Relaxed surfaces of CaLa4Si3O13 (P-3)

Miller indices refer to the conventional cell with roughly a = 9.7 Å, c = 7.1 Å. A slab's termination, or an adsorbate's site, needn't be the most stable one. Unless it was free, the lattice is the bulk crystal's, which may come from another functional.

A (0001) slab (4 Ca, 16 La, 52 O and 12 Si atoms), relaxed in r2SCAN+rVV10:
84
Lattice="9.6142 0 0 -4.8071 8.3261 0 0 0 29.7776" pbc="T T F"
La 0 5.551 8.137
O -0.588 3.226 8.263
O 2.307 6.204 8.263
O -1.719 7.222 8.263
O 0 0 9.259
O 3.689 1.336 9.439
O 6.613 2.527 9.439
O 4.12 4.463 9.439
La 7.328 0.143 9.617
La 1.267 1.908 9.617
Si -1.595 3.291 9.571
Si 2.754 5.3 9.571
La 5.826 6.275 9.617
Si -1.16 8.062 9.571
O 1.399 4.429 9.879
O -1.67 4.9 9.879
O 0.272 7.323 9.879
O -0.768 2.534 10.764
O 2.997 6.394 10.764
O -2.229 7.724 10.764
Ca 4.807 2.775 10.932
Ca 0 5.551 11.53
O 7.008 0.534 11.919
O 1.766 1.99 11.919
O 5.647 5.802 11.919
O 4.497 1.063 12.785
O 6.445 3.363 12.785
O 3.479 3.9 12.785
Si 5.872 0.244 13.051
La -1.015 2.058 13.096
Si 2.082 3.119 13.051
Si 6.467 4.963 13.051
La 3.533 6.418 13.096
La -2.517 8.177 13.096
O 0.798 4.099 13.158
O -1.656 5.586 13.158
O 0.859 6.968 13.158
O 0 0 13.335
O 6.536 0.852 14.431
O 2.277 2.24 14.431
O 5.608 5.234 14.431
La 4.807 2.775 14.718
La 0 5.551 15.06
O -0.801 3.092 15.346
O 2.53 6.086 15.346
O -1.729 7.474 15.346
O 0 0 16.443
O 3.948 1.358 16.619
O 6.464 2.74 16.619
O 4.009 4.228 16.619
La 7.324 0.149 16.682
La 1.274 1.908 16.682
Si -1.66 3.363 16.727
Si 2.725 5.208 16.727
La 5.823 6.268 16.682
Si -1.065 8.082 16.727
O 1.328 4.426 16.992
O -1.638 4.963 16.992
O 0.31 7.263 16.992
O -0.84 2.524 17.859
O 3.041 6.336 17.859
O -2.201 7.792 17.859
Ca 4.807 2.775 18.248
Ca 0 5.551 18.846
O 7.036 0.602 19.014
O 1.81 1.932 19.014
O 5.575 5.792 19.014
O 4.535 1.003 19.898
O 6.477 3.426 19.898
O 3.408 3.897 19.898
Si 5.967 0.265 20.207
La -1.019 2.051 20.161
Si 2.053 3.027 20.207
Si 6.402 5.035 20.207
La 3.54 6.418 20.161
La -2.521 8.183 20.161
O 0.687 3.863 20.339
O -1.806 5.799 20.339
O 1.118 6.99 20.339
O 0 0 20.518
O 6.526 1.104 21.515
O 2.5 2.122 21.515
O 5.395 5.1 21.515
La 4.807 2.775 21.641

A (10-11) slab (4 Ca, 16 La, 52 O and 12 Si atoms), relaxed in r2SCAN+rVV10:
84
Lattice="9.6142 0 0 4.8071 10.9709 0 0 0 27.6181" pbc="T T F"
O 5.57 9.621 7.865
La 8.734 0.021 8.683
O 4.711 4.342 8.975
Si 6.445 9.453 9.206
O 8.032 9.609 9.216
O 3.162 1.951 9.348
O 9.096 2.236 9.263
Ca 4.349 6.585 9.415
La 7.055 3.418 9.82
O 13.063 8.932 9.848
Si 3.877 3.307 9.917
O 6.171 8.028 9.996
O 11.754 6.693 10.12
O 10.35 8.964 10.081
O 6.998 0.795 10.215
O 5.768 10.626 10.212
La 4.564 0.162 10.402
Si 11.719 8.267 10.497
O 5.092 2.674 10.847
La 1.189 2.037 10.904
O 2.734 3.96 10.873
O 6.992 5.44 11.033
La 8.478 7.566 10.975
O 4.52 6.442 11.671
Si 7.429 1.06 11.805
O 7.667 2.681 11.949
La 4.823 8.992 12.021
O 11.928 8.347 12.136
O 8.806 0.343 12.238
Si 5.959 5.942 12.22
O 3.106 1.043 12.288
La 11.861 5.735 12.405
O 9.574 6.043 12.354
O 8.714 9.521 12.352
O 6.123 0.573 12.633
O 6.673 7.272 12.871
O 10.483 3.155 13.036
Ca 4.879 2.527 13.108
Si 7.888 10.672 13.201
O 5.812 4.734 13.288
O 6.403 10.137 13.544
La 8.38 4.439 13.579
La 10.849 9.517 14.039
O 3.211 3.819 14.074
O 13.416 9.221 14.33
Si 1.726 3.283 14.417
Ca 9.543 0.458 14.51
O 8.745 10.8 14.582
O 2.941 6.684 14.747
O 8.299 2.412 14.985
La 7.367 8.22 15.213
O 1.701 1.942 15.33
O 10.515 4.435 15.266
O 9.655 7.913 15.264
O 5.615 2.642 15.38
Si 3.655 8.014 15.398
O 7.3 5.609 15.482
La 4.792 4.964 15.597
O 6.754 0.303 15.669
Si 6.992 1.925 15.813
O 5.094 7.513 15.947
La 10.75 6.39 16.643
O 12.236 8.516 16.585
La 3.618 0.948 16.714
O 6.88 9.996 16.745
O 9.329 0.311 16.771
Si 7.51 5.689 17.121
La 9.857 2.823 17.216
O 7.423 2.19 17.403
O 3.846 3.33 17.406
O 8.878 4.992 17.538
O 7.474 7.263 17.498
O 3.443 5.928 17.622
Si 5.737 10.649 17.701
O 6.165 5.024 17.77
La 12.173 10.538 17.798
Ca 5.265 7.37 18.203
O 1.645 1.034 18.27
O 5.325 0.749 18.355
O 11.196 4.347 18.402
Si 3.169 4.502 18.412
O 4.903 9.614 18.643
La 5.688 2.964 18.935
O 4.044 4.335 19.753

A (10-12) slab (8 Ca, 32 La, 104 O and 24 Si atoms), relaxed in r2SCAN+rVV10:
168
Lattice="9.6142 0 0 0 18.12 0 0 0 30.3508" pbc="T T F"
O 3.958 14.24 8.513
O 3.392 17.019 8.463
O 1.444 4.88 8.589
O 3.474 6.899 8.72
O 0.729 7.343 8.812
O 7.216 3.526 9.122
Si 2.009 6.361 9.059
Si 3.222 15.58 9.123
La 8.784 5.272 9.463
O 7.798 11.058 9.457
O 8.402 13.779 9.578
O 1.763 15.017 9.588
O 4.483 4.162 9.707
La 0.062 9.35 9.817
La 5.913 14.077 9.782
O 2.321 10.194 9.901
Ca 4.577 18.098 9.96
Si 5.945 3.619 10.143
O 0.844 1.043 10.217
La 2.485 12.724 10.212
La 2.25 3.381 10.298
Si 8.429 12.329 10.294
O 4.74 12.311 10.515
O 4.21 15.756 10.505
Ca 9.545 15.648 10.645
O 2.181 6.009 10.716
La 4.606 6.518 10.695
O 5.815 2.103 10.771
O 0.02 3.778 10.83
O 0.272 11.831 10.813
O 8.62 7.152 10.967
La 8.386 1.859 11.055
O 6.469 4.779 11.221
La 5.955 10.52 11.167
O 3.156 1.027 11.372
Si 2.624 9.731 11.44
Si 1.621 0.488 11.532
O 3.988 8.868 11.617
O 7.404 12.47 11.587
O 6.8 15.384 11.585
O 8.282 17.559 11.707
O 8.143 9.565 11.834
O 1.276 8.908 11.888
O 1.584 17.028 11.913
O 5.597 17.713 12.033
Si 7.91 7.993 12.181
O 6.328 7.68 12.261
O 2.634 11.083 12.35
O 2.292 13.928 12.345
Si 6.935 16.844 12.288
O 3.033 3.669 12.612
O 0.838 1.23 12.788
O 9.376 14.882 12.818
La 3.773 15.881 12.803
La 1.237 6.586 12.853
O 3.964 6.171 12.997
Ca 0.142 10.848 13.017
La 4.834 1.709 13.06
O 7.452 2.389 13.214
O 5.571 10.978 13.427
Si 1.103 14.202 13.424
La 7.327 5.062 13.531
O 8.666 7.548 13.548
La 7.192 13.841 13.542
O 9.592 4.81 13.572
Si 3.752 4.706 13.669
O 4.92 14.06 13.706
Ca 4.711 8.215 13.931
O 7.143 16.561 13.893
La 0.046 17.245 13.975
O 5.128 4.007 14.164
La 3.541 12.244 14.211
O 0.78 12.8 14.151
O 1.75 15.325 14.441
O 3.992 17.682 14.431
La 1.054 3.023 14.451
O 7.939 11.435 14.566
Si 7.54 2.072 14.829
O 1.965 7.739 14.81
Si 6.451 10.845 14.796
O 2.685 4.879 14.878
O 3.204 1.97 15.062
O 3.479 9.903 15.131
O 8.849 1.196 15.192
O 6.135 1.363 15.22
O 0.765 10.07 15.159
O 6.41 9.296 15.289
O 7.649 3.527 15.541
O 6.929 6.387 15.473
Si 2.074 9.194 15.522
Si 3.163 0.421 15.555
O 1.675 17.951 15.784
La 8.56 8.243 15.9
O 5.623 11.704 15.92
O 7.864 14.061 15.91
La 6.074 17.143 16.14
O 4.486 7.259 16.187
O 8.834 16.587 16.2
Ca 4.903 3.052 16.42
La 9.568 12.141 16.376
O 2.472 12.825 16.458
O 4.694 15.326 16.645
Si 5.863 6.56 16.682
O 0.949 3.718 16.803
La 2.287 6.204 16.82
O 0.023 6.456 16.779
La 2.422 15.545 16.809
O 4.043 0.288 16.924
Si 8.511 15.184 16.927
O 2.163 8.877 17.137
Ca 9.472 0.418 17.334
La 4.78 9.557 17.291
O 5.65 5.095 17.354
La 8.377 4.68 17.498
La 5.841 13.505 17.548
O 0.238 14.504 17.533
O 8.776 10.036 17.562
O 6.582 7.597 17.739
O 6.98 0.183 18.001
O 7.322 15.458 18.006
O 3.286 3.586 18.09
Si 2.679 12.542 18.063
Si 1.704 3.274 18.17
O 4.017 11.673 18.318
O 8.03 12.358 18.438
O 1.471 1.701 18.516
O 8.339 2.359 18.463
O 1.332 11.827 18.644
O 5.626 2.398 18.734
Si 7.993 10.778 18.818
O 2.814 14.002 18.766
O 2.21 16.916 18.764
Si 6.99 1.535 18.91
O 6.458 10.239 18.978
O 3.145 6.488 19.13
La 3.659 0.746 19.184
La 1.228 9.407 19.296
O 0.994 4.114 19.384
O 9.594 7.488 19.521
O 9.342 17.555 19.538
O 7.433 5.258 19.635
O 3.799 9.163 19.579
La 5.008 4.748 19.656
Ca 0.069 13.738 19.706
O 5.404 13.63 19.846
O 4.874 17.075 19.836
La 7.364 7.885 20.053
O 8.77 10.223 20.134
La 7.129 16.662 20.139
Si 1.185 17.057 20.057
Si 3.669 7.647 20.208
Ca 5.037 11.288 20.391
O 7.293 1.072 20.45
La 9.552 1.916 20.534
O 5.131 7.104 20.644
La 3.702 15.309 20.569
O 7.851 14.369 20.763
O 1.212 15.607 20.773
O 1.816 0.208 20.894
La 0.83 5.994 20.888
O 2.398 7.74 21.228
Si 6.392 13.806 21.228
Si 7.605 4.905 21.292
O 8.886 3.924 21.539
O 6.14 4.368 21.631
O 8.17 6.386 21.762
O 5.656 15.147 21.838
O 6.222 12.367 21.888

A (01-12) slab (8 Ca, 32 La, 104 O and 24 Si atoms), relaxed in r2SCAN+rVV10:
168
Lattice="9.6142 0 0 0 18.12 0 0 0 29.799" pbc="T T F"
O 3.645 15.538 7.914
O 4.014 12.764 8.225
O 6.902 2.943 8.323
O 1.662 3.567 8.266
O 3.394 5.807 8.587
O 0.607 5.893 8.612
Si 3.329 14.169 8.709
Si 2.012 5.077 8.821
La 8.861 3.838 9.136
O 1.805 13.784 9.081
O 7.215 10.436 9.169
Ca 0.442 7.957 9.321
La 6.001 12.641 9.446
La 4.644 16.85 9.471
O 6.03 0.672 9.613
Si 6.121 2.34 9.598
O 2.693 8.943 9.614
O 8.621 12.581 9.627
O 4.682 3.002 9.944
La 2.514 11.319 9.879
O 0.252 10.203 10.005
Si 8.472 11.023 10.031
O 0.168 1.977 10.096
La 2.426 2.229 10.063
O 4.197 14.472 10.128
O 0.674 16.935 10.052
O 2.113 4.63 10.477
Ca 4.442 5.298 10.472
O 4.762 11.134 10.524
La 0.153 14.48 10.55
O 7.164 2.696 10.836
O 8.089 7.886 10.808
La 5.93 9.18 10.807
La 8.398 0.401 10.862
O 3.087 17.85 10.944
Si 2.703 8.369 11.132
O 8.709 5.217 11.189
O 6.867 14.095 11.189
Si 1.625 17.173 11.345
O 1.343 7.502 11.393
O 4.056 7.541 11.469
O 7.895 10.865 11.586
O 5.65 16.465 11.625
Si 7.948 6.545 11.742
O 1.858 12.726 11.744
O 6.386 6.139 11.935
O 8.3 16.204 11.858
O 2.501 9.696 12.093
Si 6.877 15.474 12.068
O 1.802 15.71 12.054
O 0.823 0.001 12.401
O 2.558 2.582 12.481
La 1.204 5.208 12.54
La 9.611 9.294 12.601
La 3.868 14.434 12.561
Ca 4.752 0.15 12.835
O 3.991 4.749 12.786
O 9.358 13.703 12.947
O 7.67 1.082 12.999
La 7.263 3.571 13.033
O 8.701 6.911 13.166
O 5.672 9.31 13.171
Si 1.087 12.817 13.194
O 4.911 12.517 13.278
La 7.196 12.487 13.332
Si 3.711 3.278 13.404
O 5.065 2.381 13.506
O 9.501 3.541 13.5
O 6.653 14.978 13.596
La 4.827 6.766 13.77
O 0.79 11.356 13.817
Ca 0.044 15.969 13.829
La 3.547 10.827 13.991
La 0.996 1.643 14.15
O 2.146 13.603 14.151
O 4.036 16.105 14.276
O 2.236 6.417 14.396
O 7.95 10.083 14.353
O 3.149 0.439 14.506
Si 7.502 0.645 14.554
Si 6.477 9.477 14.594
O 0.816 8.678 14.822
O 6.092 17.982 14.755
O 3.069 3.324 14.921
O 6.545 5.126 14.878
O 3.522 8.587 15.044
O 8.798 17.892 14.977
Si 2.112 7.805 15.245
Si 3.137 17.093 15.205
O 6.466 8.01 15.293
O 7.378 2.033 15.403
O 1.664 16.486 15.446
O 5.578 10.464 15.523
La 8.618 6.807 15.649
O 7.468 12.967 15.648
La 6.068 15.743 15.808
La 4.787 1.683 16.029
Ca 9.57 10.6 15.97
O 8.825 15.213 15.982
O 2.961 11.591 16.203
O 0.113 4.908 16.299
O 4.549 6.069 16.293
Si 5.903 5.171 16.395
La 2.418 14.083 16.467
O 4.703 14.053 16.521
O 0.914 1.539 16.633
Si 8.528 13.753 16.605
O 3.942 17.259 16.628
La 2.351 4.879 16.766
O 1.944 7.368 16.8
O 0.257 12.866 16.852
O 5.623 3.7 17.013
Ca 4.862 8.299 16.964
La 5.747 12.136 17.238
La 0.004 17.276 17.198
La 8.41 3.241 17.259
O 7.056 5.868 17.318
O 8.791 8.449 17.398
O 7.812 10.859 17.745
Si 2.737 11.095 17.731
O 7.113 16.873 17.706
O 3.228 2.31 17.864
O 1.314 10.365 17.941
Si 1.667 1.904 18.057
O 7.756 13.843 18.055
O 3.964 10.105 18.174
O 1.719 15.705 18.213
O 5.559 0.909 18.33
O 8.272 0.948 18.406
Si 7.99 9.396 18.454
O 0.905 3.232 18.61
O 2.748 12.475 18.61
Si 6.911 0.081 18.667
La 1.216 8.049 18.937
O 6.527 8.72 18.855
O 1.525 0.563 18.991
O 2.45 5.754 18.963
La 3.685 17.389 18.992
La 9.461 12.09 19.249
Ca 5.172 3.152 19.327
O 7.502 3.82 19.322
O 4.852 15.436 19.275
La 7.189 6.221 19.736
O 9.446 6.473 19.703
O 8.94 9.635 19.747
O 5.417 12.098 19.671
Si 1.142 15.546 19.768
O 9.362 16.367 19.794
O 4.932 5.448 19.855
La 7.1 15.251 19.92
Si 3.493 6.109 20.201
O 3.584 7.778 20.186
O 0.994 13.988 20.172
O 6.921 17.627 20.185
La 4.97 9.719 20.328
La 3.613 13.928 20.353
Ca 9.172 0.493 20.478
O 2.399 16.133 20.63
La 0.753 4.612 20.663
O 7.809 12.785 20.718
Si 7.602 3.372 20.978
Si 6.285 12.4 21.09
O 6.22 2.643 21.212
O 9.007 2.556 21.187
O 7.952 4.883 21.533
O 2.712 5.507 21.476
O 5.601 13.806 21.574
O 5.969 11.032 21.885

A (10-10) slab (4 Ca, 16 La, 52 O and 12 Si atoms), relaxed in r2SCAN+rVV10:
84
Lattice="7.1439 0 0 0 9.6142 0 0 0 32.4248" pbc="T T F"
O 5.095 8.863 7.943
O 1.33 6.764 8.389
O 0.198 0.822 8.702
La 3.422 7.555 8.722
O 2.818 0.421 8.802
La 5.038 1.362 8.765
Ca 6.906 8.169 8.941
Si 1.55 1.116 9.501
O 3.315 5.11 9.539
O 5.688 3.689 9.555
La 0.935 5.011 9.809
O 5.567 6.342 9.78
O 1.767 2.66 9.935
Si 4.789 4.893 10.157
O 5.386 0.312 10.841
O 1.462 0.382 11.031
O 0.48 7.549 11.236
O 3.098 7.863 11.202
Si 1.698 8.508 11.714
O 4.796 4.897 11.823
La 5.335 7.356 12.019
O 1.276 4.702 12.123
Si 5.44 0.991 12.301
La 1.803 2.516 12.351
O 6.603 2.075 12.641
O 4.052 1.735 12.778
O 1.701 8.698 13.337
O 5.596 9.346 13.349
La 5.379 3.774 13.897
La 1.679 6.055 13.914
O 6.457 6.525 14.041
O 3.948 7.077 14.294
O 1.759 1.645 14.763
O 2.998 3.99 14.753
La 3.602 9.596 14.788
Ca 0.054 0.073 15.016
O 0.404 3.938 14.992
Si 5.32 6.849 15.174
O 5.281 1.711 15.396
Si 1.756 3.131 15.415
O 5.574 8.225 15.999
O 5.252 5.537 16.111
O 1.892 8.884 16.313
O 1.57 6.197 16.426
Si 5.388 1.676 17.009
O 1.863 3.096 17.029
Si 1.824 7.572 17.251
O 6.739 0.869 17.432
Ca 7.09 4.734 17.409
La 3.542 4.826 17.637
O 4.146 0.817 17.672
O 5.384 3.162 17.662
O 3.196 7.345 18.131
O 0.687 7.896 18.384
La 1.765 1.033 18.528
La 5.465 8.366 18.511
O 1.548 5.075 19.075
O 5.443 5.723 19.088
O 3.092 3.072 19.647
O 0.541 2.732 19.784
La 5.341 2.291 20.074
Si 1.704 3.816 20.124
O 5.868 0.105 20.302
La 1.809 7.066 20.406
O 2.348 9.525 20.602
Si 5.446 5.913 20.71
O 4.046 6.559 21.222
O 6.664 6.872 21.189
O 5.682 4.425 21.394
O 1.758 4.495 21.584
Si 2.354 9.528 22.267
O 5.377 2.147 22.489
O 1.576 8.08 22.645
La 6.209 9.411 22.616
O 1.456 1.118 22.87
Si 5.594 3.691 22.923
O 3.829 9.311 22.886
Ca 0.238 6.253 23.484
O 4.326 4.387 23.623
La 2.106 3.445 23.659
O 6.946 3.985 23.723
La 3.722 6.867 23.703
O 5.814 7.657 24.035
O 2.049 5.559 24.481

A (0001) slab (6 Ca, 24 La, 78 O and 18 Si atoms), relaxed in r2SCAN+rVV10 with the first 50 atoms held:
126
Lattice="9.6142 0 0 -4.8071 8.3261 0 0 0 36.9216" pbc="T T F"
O 6.579 0.814 14.446
O 2.223 2.222 14.446
O 5.62 5.29 14.446
La 4.807 2.775 14.814
La 0 5.551 14.964
O -0.813 3.036 15.331
O 2.584 6.104 15.331
O -1.772 7.512 15.331
O 0 0 16.508
La 7.321 0.14 16.703
O 3.947 1.358 16.667
La 1.267 1.916 16.703
O 6.465 2.739 16.667
Si -1.655 3.362 16.705
O 4.009 4.229 16.667
Si 2.723 5.212 16.705
La 5.833 6.271 16.703
Si -1.068 8.078 16.705
O 1.314 4.42 16.876
O -1.636 4.978 16.876
O 0.322 7.254 16.876
O -0.817 2.629 17.892
O 2.938 6.304 17.892
O -2.122 7.719 17.892
Ca 4.807 2.775 18.377
Ca 0 5.551 18.544
O 6.929 0.608 19.029
O 1.869 2.022 19.029
O 5.624 5.697 19.029
O 4.485 1.072 20.046
O 6.444 3.348 20.046
O 3.493 3.906 20.046
Si 5.875 0.248 20.216
La -1.025 2.055 20.219
Si 2.084 3.114 20.216
Si 6.462 4.964 20.216
La 3.54 6.41 20.219
La -2.514 8.186 20.219
O 0.798 4.097 20.255
O -1.658 5.587 20.255
O 0.86 6.969 20.255
O 0 0 20.414
O 6.579 0.814 21.59
O 2.223 2.222 21.59
O 5.62 5.29 21.59
La 4.807 2.775 21.958
La 0 5.551 22.108
O -0.813 3.036 22.475
O 2.584 6.104 22.475
O -1.772 7.512 22.475
La 0 5.551 8.116
O -0.591 3.22 8.251
O 2.314 6.205 8.251
O -1.723 7.227 8.251
O 0 0 9.277
O 3.694 1.331 9.451
O 6.614 2.534 9.451
O 4.113 4.461 9.451
La 7.323 0.146 9.614
La 1.272 1.911 9.614
Si -1.589 3.294 9.564
Si 2.749 5.303 9.564
La 5.826 6.269 9.614
Si -1.16 8.056 9.564
O 1.39 4.433 9.856
O -1.663 4.906 9.856
O 0.273 7.314 9.856
O -0.756 2.554 10.764
O 2.973 6.395 10.764
O -2.217 7.703 10.764
Ca 4.807 2.775 10.974
Ca 0 5.551 11.496
O 6.975 0.567 11.907
O 1.81 2.002 11.907
O 5.636 5.757 11.907
O 4.494 1.078 12.851
O 6.434 3.353 12.851
O 3.493 3.895 12.851
Si 5.874 0.255 13.067
La -1.022 2.052 13.092
Si 2.091 3.112 13.067
O 0.807 4.1 13.133
Si 6.456 4.959 13.067
O -1.66 5.578 13.133
La 3.541 6.415 13.092
O 0.853 6.975 13.133
La -2.519 8.186 13.092
O 0 0 13.312
O 0 0 23.609
La 7.326 0.141 23.829
O 3.954 1.351 23.788
La 1.266 1.911 23.829
O 6.467 2.748 23.788
O 4.001 4.226 23.788
La 5.829 6.274 23.829
Si -1.649 3.367 23.854
Si 2.716 5.214 23.854
Si -1.067 8.071 23.854
O 1.314 4.431 24.07
O -1.626 4.973 24.07
O 0.313 7.248 24.07
O -0.829 2.569 25.015
O 2.997 6.324 25.015
O -2.168 7.759 25.015
Ca 4.807 2.775 25.425
Ca 0 5.551 25.947
O 7.024 0.623 26.157
O 1.834 1.932 26.157
O 5.563 5.772 26.157
O 4.534 1.012 27.065
O 6.47 3.42 27.065
O 3.417 3.893 27.065
La -1.019 2.057 27.308
La 3.535 6.415 27.308
La -2.516 8.18 27.308
Si 5.967 0.27 27.358
Si 2.058 3.023 27.358
Si 6.397 5.032 27.358
O 0.694 3.865 27.47
O -1.807 5.793 27.47
O 1.113 6.995 27.47
O 0 0 27.645
O 6.53 1.099 28.67
O 2.493 2.121 28.67
O 5.398 5.106 28.67
La 4.807 2.775 28.805
